Computed properties of BeIn2SnAs2P2 (Fmm2)

This crystal was modelled from BeIn2SnAs4 (I-42m; itself a constructed crystal) by making a 1 + 1 superlattice of As and P (001) planes.

How was it computed?
The geometry is from HSE06 (VASP, 450 eV cutoff) under symmetry constraints. Values from r2SCAN (VASP) and the machine-learned potential PET-MAD-S 1.6 follow a separate relaxation.

Computing times, on virtual CPUs of a shared Intel Xeon server
Method | k-points | One run
HSE06 (VASP) | 2×2×2 | not given
r2SCAN (VASP) | 5×5×5 | not given
r2SCAN+D3(BJ) (GPAW) | 5×5×5 | 6.3 min on 2 CPUs
TASK (GPAW) | 5×5×5 | 5.8 min on 2 CPUs
HSEsol (VASP) | 3×3×3 | not given
PET-MAD-S 1.6 | n/a | under 1 s on 1 CPU
One run is the wall time to compute the 8-atom cell from scratch, at fixed geometry with those k-points, plus any analysis of its bands, orbitals and charges, which differs between methods. Semilocal runs correct the energies, forces and stresses of HSE06 (VASP) for a coarse k-mesh, and a single run's time leaves them out.

The formation energy's elemental references include orthorhombic P. The HSE06 k-mesh is coarse, which can put its gap about 0.1 eV off.

Where are the atoms?
The crystal is orthorhombic, Fmm2 (No. 42), with a = 8.058 Å, b = 8.114 Å, c = 11.629 Å. Its sites are Be 4a (0, 0, 0.0074); P 8d (0.228, 0, 0.1142); As 8c (0, 0.278, 0.3864); In 8b (1/4, 1/4, 0.2455); Sn 4a (0, 0, 0.5005).

What is known of its stability?
At 0 K, PET-MAD-S 1.6 finds no imaginary vibration in a supercell of 64 atoms.

What does the calculation predict?
Property | HSE06 | r2SCAN | PET-MAD-S 1.6
Band gap (eV) | 1.29 | 0.84 | n/a
Formation energy (eV/atom) | −0.284 | −0.300 | −0.306
Volume per atom (Å³) | 23.76 | 23.94 | 23.97
Bulk modulus (GPa) | n/a | n/a | 65
Harmonic-mean hole mass (m_e) | n/a | 0.17 | n/a

In HSE06 the gap is direct; the valence edge is mainly As p and P p. Local-orbital WC in the program GPAW disagrees on the band gap, giving 0.42 eV. PBEsol in the program VASP disagrees on the band gap, giving 0.43 eV.